Relaxed structures: Li(110) on ZrN(001) (rock salt structure)

The metal film is strained to fit the substrate, and the learned potential PET-MAD placed it. DFT then relaxed the substrate's upper half and the film's two nearest planes, with the rest of the film rigid.

The strained film alone (48 Li atoms), relaxed in r2SCAN+rVV10:
48
Lattice="-6.4731 6.4731 0 -9.7096 -6.4731 0 0 0 27.1852" pbc="T T F"
Li -7.177 0.016 12.193
Li -3.497 -1.456 14.199
Li -6.92 -2.471 14.327
Li -8.114 -5.325 14.403
Li -11.34 -4.774 14.391
Li -12.384 -1.219 14.398
Li -11.194 1.873 14.384
Li -7.968 2.296 14.362
Li -4.607 2.77 14.361
Li -6.629 5.105 14.412
Li -9.196 -0.525 14.487
Li -5.949 0.21 14.748
Li -9.024 -2.915 16.541
Li -5.178 -2.229 16.715
Li -14.383 -1.227 16.665
Li -3.78 0.543 16.678
Li -8.319 4.659 16.745
Li -10.1 -5.694 16.82
Li -12.238 -3.265 16.789
Li -13.077 1.603 16.776
Li -9.549 1.998 16.799
Li -6.154 2.571 16.826
Li -10.98 -0.531 16.856
Li -7.531 -0.241 16.942
Li -8.368 -5.293 19.197
Li -10.526 -3.135 19.197
Li -7.02 -2.596 19.197
Li -3.513 -2.057 19.197
Li -12.684 -0.978 19.197
Li -9.177 -0.438 19.197
Li -5.671 0.101 19.197
Li -2.165 0.641 19.197
Li -11.335 1.719 19.197
Li -7.829 2.259 19.197
Li -4.323 2.798 19.197
Li -6.48 4.956 19.197
Li -10.121 -5.563 21.654
Li -12.279 -3.405 21.654
Li -8.773 -2.866 21.654
Li -5.266 -2.326 21.654
Li -14.437 -1.247 21.654
Li -10.93 -0.708 21.654
Li -7.424 -0.169 21.654
Li -3.918 0.371 21.654
Li -13.088 1.45 21.654
Li -9.582 1.989 21.654
Li -6.076 2.529 21.654
Li -8.233 4.686 21.654

The substrate's slab alone (40 N and 40 Zr atoms), relaxed in r2SCAN+rVV10:
80
Lattice="-6.4731 6.4731 0 -9.7096 -6.4731 0 0 0 27.1852" pbc="T T F"
N -9.709 -3.237 5.5
N -6.473 -3.237 5.5
N -12.946 0 5.5
N -9.709 0 5.5
N -6.473 -0.001 5.5
N -3.236 0 5.5
N 0 -0.001 5.5
N -9.709 3.236 5.5
N -6.473 3.236 5.5
N -3.236 3.236 5.5
Zr -8.091 -4.855 5.649
Zr -11.328 -1.619 5.649
Zr -8.091 -1.619 5.649
Zr -4.855 -1.618 5.649
Zr -11.328 1.618 5.649
Zr -8.091 1.618 5.649
Zr -4.855 1.618 5.649
Zr -1.618 1.618 5.649
Zr -8.091 4.854 5.649
Zr -4.855 4.854 5.649
N -8.091 -4.855 7.828
Zr -9.71 -3.236 7.828
Zr -6.473 -3.236 7.828
N -11.328 -1.618 7.828
N -8.091 -1.618 7.828
N -4.855 -1.618 7.828
Zr -12.946 0 7.828
Zr -9.71 0 7.828
Zr -6.473 0 7.828
Zr -3.236 0 7.828
Zr 0 0 7.828
N -11.328 1.618 7.828
N -8.091 1.618 7.828
N -4.855 1.618 7.828
N -1.618 1.618 7.828
Zr -9.71 3.237 7.828
Zr -6.473 3.236 7.828
Zr -3.236 3.236 7.828
N -8.091 4.855 7.828
N -4.855 4.855 7.828
Zr -8.092 -4.856 10.094
N -9.71 -3.237 10.142
N -6.474 -3.237 10.142
Zr -11.329 -1.619 10.094
Zr -8.092 -1.619 10.094
Zr -4.856 -1.619 10.094
N -12.947 -0.001 10.142
N -9.71 -0.001 10.142
N -6.474 -0.001 10.142
N -3.237 -0.001 10.142
N -0.001 -0.001 10.142
Zr -11.329 1.617 10.094
Zr -8.092 1.617 10.094
Zr -4.856 1.617 10.094
Zr -1.619 1.617 10.094
N -9.71 3.236 10.142
N -6.474 3.236 10.142
N -3.237 3.236 10.142
Zr -8.092 4.854 10.094
Zr -4.856 4.854 10.094
Zr -9.711 -3.238 12.293
Zr -6.474 -3.238 12.293
Zr -12.947 -0.001 12.293
Zr -9.711 -0.001 12.293
Zr -6.474 -0.001 12.293
Zr -3.237 -0.001 12.293
Zr -0.001 -0.001 12.293
Zr -9.711 3.235 12.293
Zr -6.474 3.235 12.293
Zr -3.237 3.235 12.293
N -8.093 -4.856 12.439
N -11.329 -1.62 12.439
N -8.093 -1.62 12.439
N -4.856 -1.62 12.439
N -11.329 1.617 12.439
N -8.093 1.617 12.439
N -4.856 1.617 12.439
N -1.62 1.617 12.439
N -8.093 4.853 12.439
N -4.856 4.853 12.439

The strained film alone (48 Li atoms), relaxed in r2SCAN+rVV10:
48
Lattice="-6.4731 6.4731 0 -9.7096 -6.4731 0 0 0 27.1852" pbc="T T F"
Li -8.061 -4.685 14.851
Li -10.219 -2.528 14.851
Li -6.712 -1.988 14.851
Li -3.206 -1.449 14.851
Li -12.376 -0.37 14.851
Li -8.87 0.17 14.851
Li -5.364 0.709 14.851
Li -1.858 1.248 14.851
Li -11.028 2.327 14.851
Li -7.522 2.867 14.851
Li -4.015 3.406 14.851
Li -6.173 5.564 14.851
Li -9.811 -4.965 17.214
Li -11.969 -2.808 17.214
Li -8.463 -2.268 17.214
Li -4.957 -1.729 17.214
Li -14.127 -0.65 17.214
Li -10.62 -0.111 17.214
Li -7.114 0.429 17.214
Li -3.608 0.968 17.214
Li -12.778 2.047 17.214
Li -9.272 2.587 17.214
Li -5.766 3.126 17.214
Li -7.923 5.284 17.214
Li -8.058 -4.69 19.652
Li -10.216 -2.532 19.652
Li -6.71 -1.992 19.652
Li -3.204 -1.453 19.652
Li -12.374 -0.374 19.652
Li -8.868 0.165 19.652
Li -5.361 0.705 19.652
Li -1.855 1.244 19.652
Li -11.025 2.323 19.652
Li -7.519 2.862 19.652
Li -4.013 3.402 19.652
Li -6.17 5.559 19.652
Li -9.811 -4.959 22.108
Li -11.969 -2.802 22.108
Li -8.463 -2.262 22.108
Li -4.957 -1.723 22.108
Li -14.127 -0.644 22.108
Li -10.621 -0.105 22.108
Li -7.114 0.435 22.108
Li -3.608 0.974 22.108
Li -12.778 2.053 22.108
Li -9.272 2.593 22.108
Li -5.766 3.132 22.108
Li -7.924 5.29 22.108
